Relaxed structures from a DFT study of CCCCC adsorbed on Si-terminated IrSi(011) (axes b < a < c)

They can include metastable forms and reference structures, such as a clean host or a free molecule. Learned potentials proposed many of the starting structures, and made any amorphous part.

A slab (C5Ir48Si48), relaxed in rev-vdW-DF2 with the first 48 atoms held:
101
Lattice="13.176 0 0 -5.5698 11.9409 0 0 0 22.5" pbc="T T F"
Si 6.923 2.416 6
Si -0.296 2.818 6
Si 2.237 5.401 6
Si 8.194 5.803 6
Si -2.449 8.386 6
Si 3.507 8.788 6
Si 6.04 11.371 6
Si -1.179 11.774 6
Ir 0.398 0.6 6.788
Ir 4.62 2.107 6.788
Ir 8.888 3.585 6.788
Ir -0.066 5.092 6.788
Ir 4.201 6.571 6.788
Ir 8.423 8.078 6.788
Ir -0.485 9.556 6.788
Ir 3.737 11.063 6.788
Ir 6.696 0.194 7.05
Ir 10.963 1.672 7.05
Ir 2.009 3.179 7.05
Ir 6.277 4.657 7.05
Ir -2.677 6.164 7.05
Ir 1.59 7.643 7.05
Ir 5.812 9.15 7.05
Ir -3.096 10.628 7.05
Si 2.703 0.961 7.837
Si 8.66 1.364 7.837
Si 11.193 3.947 7.837
Si 3.973 4.349 7.837
Si 6.506 6.932 7.837
Si -0.713 7.334 7.837
Si 1.82 9.917 7.837
Si 7.777 10.319 7.837
Si 12.434 0.724 8.916
Si 5.215 1.126 8.916
Si 7.747 3.709 8.916
Si 0.528 4.111 8.916
Si 3.061 6.694 8.916
Si 9.018 7.096 8.916
Si -1.625 9.68 8.916
Si 4.331 10.082 8.916
Ir 10.131 0.415 9.704
Ir 1.222 1.894 9.704
Ir 5.444 3.401 9.704
Ir 9.712 4.879 9.704
Ir 0.758 6.386 9.704
Ir 5.025 7.864 9.704
Ir -3.929 9.371 9.704
Ir 0.339 10.849 9.704
Ir 7.508 1.487 9.927
Ir -1.374 2.972 9.921
Ir 2.837 4.485 9.919
Ir 7.114 5.953 9.902
Ir -1.854 7.466 9.925
Ir 2.426 8.952 9.921
Ir 6.636 10.44 9.918
Ir -2.259 11.93 9.909
Si 3.502 2.259 10.745
Si 9.523 2.642 10.71
Si -1.186 5.255 10.746
Si 4.802 5.66 10.72
Si 0.126 8.627 10.729
Si -4.56 11.597 10.717
Si 7.321 8.22 10.768
Si 2.628 11.233 10.757
Si 6.109 2.466 11.837
Si 8.611 5.063 11.836
Si 3.889 8.064 11.843
Si 5.232 11.389 11.838
Si 0.078 2.086 11.875
Si 1.422 5.446 11.873
Si -3.288 8.383 11.896
Si -0.777 11.093 11.89
Ir 6.265 4.8 12.507
Ir -3.105 10.747 12.541
Ir 10.955 1.758 12.588
Ir 2.124 3.223 12.58
Ir -2.537 6.189 12.63
Ir 1.583 7.785 12.567
Ir 5.929 9.166 12.583
Ir 6.817 0.274 12.699
Ir 8.379 2.825 12.734
Ir 4.186 1.345 12.827
Ir -0.496 4.283 12.787
Ir 3.664 5.848 12.778
Ir -1.014 8.829 12.777
Ir 3.3 10.268 12.785
Ir 7.474 11.767 12.777
Ir 7.966 7.242 12.859
Si 1.835 0.996 13.396
Si 4.343 3.632 13.394
Si 10.366 3.957 13.408
Si -0.291 6.578 13.409
Si 8.18 9.534 13.447
Si 0.975 9.965 13.432
Si 9.281 0.475 13.703
Si 5.468 7.13 13.706
C 7.732 1.28 14.383
C 6.809 6.007 14.356
C 7.45 2.442 14.959
C 6.965 4.846 14.962
C 7.173 3.637 15.401

A slab (C5Ir48Si48), relaxed in rev-vdW-DF2 with the first 48 atoms held:
101
Lattice="13.176 0 0 -5.5698 11.9409 0 0 0 22.5" pbc="T T F"
Si 6.923 2.416 6
Si -0.296 2.818 6
Si 2.237 5.401 6
Si 8.194 5.803 6
Si -2.449 8.386 6
Si 3.507 8.788 6
Si 6.04 11.371 6
Si -1.179 11.774 6
Ir 0.398 0.6 6.788
Ir 4.62 2.107 6.788
Ir 8.888 3.585 6.788
Ir -0.066 5.092 6.788
Ir 4.201 6.571 6.788
Ir 8.423 8.078 6.788
Ir -0.485 9.556 6.788
Ir 3.737 11.063 6.788
Ir 6.696 0.194 7.05
Ir 10.963 1.672 7.05
Ir 2.009 3.179 7.05
Ir 6.277 4.657 7.05
Ir -2.677 6.164 7.05
Ir 1.59 7.643 7.05
Ir 5.812 9.15 7.05
Ir -3.096 10.628 7.05
Si 2.703 0.961 7.837
Si 8.66 1.364 7.837
Si 11.193 3.947 7.837
Si 3.973 4.349 7.837
Si 6.506 6.932 7.837
Si -0.713 7.334 7.837
Si 1.82 9.917 7.837
Si 7.777 10.319 7.837
Si 12.434 0.724 8.916
Si 5.215 1.126 8.916
Si 7.747 3.709 8.916
Si 0.528 4.111 8.916
Si 3.061 6.694 8.916
Si 9.018 7.096 8.916
Si -1.625 9.68 8.916
Si 4.331 10.082 8.916
Ir 10.131 0.415 9.704
Ir 1.222 1.894 9.704
Ir 5.444 3.401 9.704
Ir 9.712 4.879 9.704
Ir 0.758 6.386 9.704
Ir 5.025 7.864 9.704
Ir -3.929 9.371 9.704
Ir 0.339 10.849 9.704
Ir 7.517 1.505 9.906
Ir -1.378 2.972 9.91
Ir 2.841 4.492 9.927
Ir -1.856 7.465 9.906
Ir 2.42 8.942 9.908
Ir 6.637 10.475 9.908
Ir -2.261 11.933 9.904
Ir 7.136 5.986 10.062
Si 3.493 2.281 10.737
Si 9.503 2.64 10.73
Si -1.172 5.25 10.739
Si 7.304 8.301 10.717
Si 0.117 8.619 10.724
Si 2.626 11.226 10.721
Si -4.557 11.61 10.735
Si 4.83 5.632 10.76
Si 3.876 8.065 11.847
Si 0.094 2.116 11.89
Si 6.087 2.494 11.874
Si 8.601 5.048 11.852
Si 1.424 5.434 11.881
Si -3.287 8.429 11.869
Si -0.806 11.055 11.872
Si 5.219 11.41 11.869
Ir 6.823 0.259 12.549
Ir 1.576 7.783 12.543
Ir 5.939 9.178 12.53
Ir -3.121 10.766 12.546
Ir 10.955 1.81 12.572
Ir 2.125 3.227 12.623
Ir -2.543 6.208 12.566
Ir 4.167 1.306 12.747
Ir 6.297 4.762 12.681
Ir 7.962 7.228 12.719
Ir 8.362 2.845 12.789
Ir -0.514 4.299 12.804
Ir 3.676 5.815 12.764
Ir -1.036 8.81 12.779
Ir 3.276 10.26 12.775
Ir 7.445 11.801 12.782
Si 9.075 0.593 13.407
Si 1.83 1.001 13.413
Si 10.339 3.998 13.42
Si -0.291 6.584 13.411
Si 0.941 9.98 13.397
Si 8.161 9.642 13.539
Si 4.292 3.538 13.593
Si 5.448 7.141 13.637
C 8.292 8.256 14.714
C 5.606 4.038 14.757
C 6.379 5.013 15.028
C 6.661 6.369 15.027
C 7.727 7.204 15.171

A slab (C5Ir48Si48), relaxed in rev-vdW-DF2 with the first 48 atoms held:
101
Lattice="13.176 0 0 -5.5698 11.9409 0 0 0 22.5" pbc="T T F"
Si 6.923 2.416 6
Si -0.296 2.818 6
Si 2.237 5.401 6
Si 8.194 5.803 6
Si -2.449 8.386 6
Si 3.507 8.788 6
Si 6.04 11.371 6
Si -1.179 11.774 6
Ir 0.398 0.6 6.788
Ir 4.62 2.107 6.788
Ir 8.888 3.585 6.788
Ir -0.066 5.092 6.788
Ir 4.201 6.571 6.788
Ir 8.423 8.078 6.788
Ir -0.485 9.556 6.788
Ir 3.737 11.063 6.788
Ir 6.696 0.194 7.05
Ir 10.963 1.672 7.05
Ir 2.009 3.179 7.05
Ir 6.277 4.657 7.05
Ir -2.677 6.164 7.05
Ir 1.59 7.643 7.05
Ir 5.812 9.15 7.05
Ir -3.096 10.628 7.05
Si 2.703 0.961 7.837
Si 8.66 1.364 7.837
Si 11.193 3.947 7.837
Si 3.973 4.349 7.837
Si 6.506 6.932 7.837
Si -0.713 7.334 7.837
Si 1.82 9.917 7.837
Si 7.777 10.319 7.837
Si 12.434 0.724 8.916
Si 5.215 1.126 8.916
Si 7.747 3.709 8.916
Si 0.528 4.111 8.916
Si 3.061 6.694 8.916
Si 9.018 7.096 8.916
Si -1.625 9.68 8.916
Si 4.331 10.082 8.916
Ir 10.131 0.415 9.704
Ir 1.222 1.894 9.704
Ir 5.444 3.401 9.704
Ir 9.712 4.879 9.704
Ir 0.758 6.386 9.704
Ir 5.025 7.864 9.704
Ir -3.929 9.371 9.704
Ir 0.339 10.849 9.704
Ir -1.37 2.973 9.892
Ir 2.833 4.482 9.906
Ir 7.126 5.981 9.95
Ir -1.853 7.472 9.899
Ir 2.417 8.939 9.911
Ir 6.638 10.464 9.897
Ir -2.265 11.922 9.904
Ir 7.546 1.537 9.97
Si 3.498 2.26 10.726
Si 9.521 2.665 10.732
Si -1.164 5.247 10.717
Si 4.801 5.637 10.728
Si 7.324 8.266 10.707
Si 0.122 8.613 10.736
Si 2.626 11.218 10.724
Si -4.552 11.593 10.734
Si 0.08 2.068 11.866
Si 6.053 2.42 11.864
Si 8.574 5.006 11.868
Si 1.426 5.446 11.877
Si 3.857 8.06 11.873
Si -3.294 8.42 11.878
Si -0.829 11.041 11.884
Si 5.209 11.369 11.865
Ir 10.922 1.786 12.475
Ir 6.222 4.767 12.54
Ir -2.545 6.169 12.501
Ir 5.945 9.161 12.498
Ir 6.801 0.203 12.553
Ir 2.124 3.214 12.557
Ir 1.556 7.779 12.581
Ir -3.134 10.75 12.571
Ir 7.962 7.182 12.72
Ir 4.144 1.289 12.781
Ir 8.227 2.751 12.824
Ir -0.492 4.259 12.764
Ir 3.64 5.822 12.783
Ir -1.057 8.79 12.776
Ir 3.278 10.245 12.774
Ir 7.433 11.769 12.77
Si 9.09 0.568 13.439
Si 1.807 0.992 13.417
Si 4.36 3.574 13.413
Si -0.325 6.551 13.402
Si 5.612 6.985 13.392
Si 0.921 9.958 13.413
Si 10.455 3.909 13.505
Si 8.143 9.588 13.553
C 8.945 3.731 14.537
C 8.328 8.214 14.714
C 8.543 4.673 15.356
C 8.324 7.132 15.404
C 8.333 5.873 15.741

A slab (C5Ir48Si48), relaxed in rev-vdW-DF2 with the first 48 atoms held:
101
Lattice="13.176 0 0 -5.5698 11.9409 0 0 0 22.5" pbc="T T F"
Si 6.923 2.416 6
Si -0.296 2.818 6
Si 2.237 5.401 6
Si 8.194 5.803 6
Si -2.449 8.386 6
Si 3.507 8.788 6
Si 6.04 11.371 6
Si -1.179 11.774 6
Ir 0.398 0.6 6.788
Ir 4.62 2.107 6.788
Ir 8.888 3.585 6.788
Ir -0.066 5.092 6.788
Ir 4.201 6.571 6.788
Ir 8.423 8.078 6.788
Ir -0.485 9.556 6.788
Ir 3.737 11.063 6.788
Ir 6.696 0.194 7.05
Ir 10.963 1.672 7.05
Ir 2.009 3.179 7.05
Ir 6.277 4.657 7.05
Ir -2.677 6.164 7.05
Ir 1.59 7.643 7.05
Ir 5.812 9.15 7.05
Ir -3.096 10.628 7.05
Si 2.703 0.961 7.837
Si 8.66 1.364 7.837
Si 11.193 3.947 7.837
Si 3.973 4.349 7.837
Si 6.506 6.932 7.837
Si -0.713 7.334 7.837
Si 1.82 9.917 7.837
Si 7.777 10.319 7.837
Si 12.434 0.724 8.916
Si 5.215 1.126 8.916
Si 7.747 3.709 8.916
Si 0.528 4.111 8.916
Si 3.061 6.694 8.916
Si 9.018 7.096 8.916
Si -1.625 9.68 8.916
Si 4.331 10.082 8.916
Ir 10.131 0.415 9.704
Ir 1.222 1.894 9.704
Ir 5.444 3.401 9.704
Ir 9.712 4.879 9.704
Ir 0.758 6.386 9.704
Ir 5.025 7.864 9.704
Ir -3.929 9.371 9.704
Ir 0.339 10.849 9.704
Ir 7.533 1.524 9.931
Ir -1.373 2.974 9.945
Ir 2.841 4.486 9.916
Ir 7.123 5.967 9.929
Ir -1.848 7.474 9.916
Ir 2.426 8.944 9.91
Ir 6.629 10.445 9.916
Ir -2.271 11.923 9.929
Si 3.504 2.268 10.728
Si 9.513 2.662 10.723
Si -1.191 5.271 10.717
Si 4.831 5.628 10.735
Si 0.133 8.617 10.735
Si 2.612 11.23 10.701
Si 7.325 8.249 10.75
Si -4.56 11.59 10.758
Si 0.095 2.068 11.845
Si 5.183 11.422 11.819
Si 6.104 2.45 11.879
Si 8.623 5.05 11.918
Si 1.47 5.459 11.872
Si 3.92 8.062 11.877
Si -3.268 8.451 11.853
Si -0.846 11.034 11.879
Ir 6.772 0.208 12.529
Ir 10.941 1.817 12.546
Ir 2.126 3.23 12.577
Ir 6.308 4.772 12.586
Ir -2.544 6.242 12.589
Ir 1.593 7.778 12.576
Ir -3.13 10.742 12.646
Ir -0.496 4.277 12.725
Ir 5.937 9.238 12.655
Ir 3.26 10.229 12.722
Ir 4.157 1.307 12.774
Ir 8.375 2.778 12.801
Ir 3.708 5.832 12.798
Ir 8 7.289 12.787
Ir -1.027 8.795 12.786
Ir 7.464 11.805 12.799
Si 1.846 1.017 13.44
Si 4.395 3.579 13.406
Si -0.266 6.553 13.406
Si 5.692 6.981 13.419
Si 0.927 9.962 13.418
Si 8.909 0.479 13.521
Si 10.458 4.159 13.626
Si 8.374 9.441 13.744
C 9.884 2.602 14.342
C 6.805 10.22 14.332
C 10.184 1.241 14.669
C 6.21 11.284 14.932
C 11.162 0.414 15.226

A slab (C5Ir48Si48), relaxed in rev-vdW-DF2 with the first 48 atoms held:
101
Lattice="13.176 0 0 -5.5698 11.9409 0 0 0 22.5" pbc="T T F"
Si 6.923 2.416 6
Si -0.296 2.818 6
Si 2.237 5.401 6
Si 8.194 5.803 6
Si -2.449 8.386 6
Si 3.507 8.788 6
Si 6.04 11.371 6
Si -1.179 11.774 6
Ir 0.398 0.6 6.788
Ir 4.62 2.107 6.788
Ir 8.888 3.585 6.788
Ir -0.066 5.092 6.788
Ir 4.201 6.571 6.788
Ir 8.423 8.078 6.788
Ir -0.485 9.556 6.788
Ir 3.737 11.063 6.788
Ir 6.696 0.194 7.05
Ir 10.963 1.672 7.05
Ir 2.009 3.179 7.05
Ir 6.277 4.657 7.05
Ir -2.677 6.164 7.05
Ir 1.59 7.643 7.05
Ir 5.812 9.15 7.05
Ir -3.096 10.628 7.05
Si 2.703 0.961 7.837
Si 8.66 1.364 7.837
Si 11.193 3.947 7.837
Si 3.973 4.349 7.837
Si 6.506 6.932 7.837
Si -0.713 7.334 7.837
Si 1.82 9.917 7.837
Si 7.777 10.319 7.837
Si 12.434 0.724 8.916
Si 5.215 1.126 8.916
Si 7.747 3.709 8.916
Si 0.528 4.111 8.916
Si 3.061 6.694 8.916
Si 9.018 7.096 8.916
Si -1.625 9.68 8.916
Si 4.331 10.082 8.916
Ir 10.131 0.415 9.704
Ir 1.222 1.894 9.704
Ir 5.444 3.401 9.704
Ir 9.712 4.879 9.704
Ir 0.758 6.386 9.704
Ir 5.025 7.864 9.704
Ir -3.929 9.371 9.704
Ir 0.339 10.849 9.704
Ir 7.518 1.513 9.945
Ir -1.375 2.971 9.897
Ir 2.837 4.48 9.92
Ir 7.116 5.96 9.914
Ir -1.84 7.478 9.922
Ir 2.435 8.961 9.938
Ir 6.634 10.457 9.913
Ir -2.259 11.922 9.922
Si 3.514 2.254 10.73
Si 9.52 2.654 10.71
Si -1.17 5.247 10.724
Si 4.822 5.627 10.716
Si 7.327 8.24 10.728
Si 0.132 8.618 10.737
Si 2.599 11.259 10.709
Si -4.541 11.579 10.754
Si 5.178 11.422 11.831
Si 0.092 2.042 11.874
Si 6.104 2.413 11.875
Si 8.58 5.093 11.874
Si 1.423 5.391 11.875
Si 3.887 8.025 11.854
Si -3.293 8.418 11.856
Si -0.763 11.008 11.922
Ir 10.962 1.829 12.53
Ir 6.263 4.768 12.549
Ir 1.562 7.72 12.54
Ir 5.919 9.176 12.549
Ir 6.859 0.21 12.63
Ir 2.132 3.175 12.571
Ir -2.545 6.206 12.56
Ir -3.127 10.719 12.611
Ir 8.332 2.849 12.738
Ir 3.232 10.195 12.703
Ir 4.17 1.26 12.777
Ir -0.517 4.251 12.765
Ir 3.668 5.796 12.766
Ir 7.976 7.278 12.777
Ir -1.057 8.767 12.791
Ir 7.416 11.743 12.8
Si 1.814 0.957 13.443
Si 4.388 3.547 13.399
Si 10.317 3.995 13.404
Si -0.288 6.516 13.415
Si 5.653 6.951 13.401
Si 9.124 0.738 13.483
Si 0.89 9.731 13.649
Si 8.321 9.467 13.719
C 6.733 10.201 14.3
C 1.961 11 14.353
C 3.329 11.278 14.713
C 5.662 10.532 15.065
C 4.45 10.741 15.361
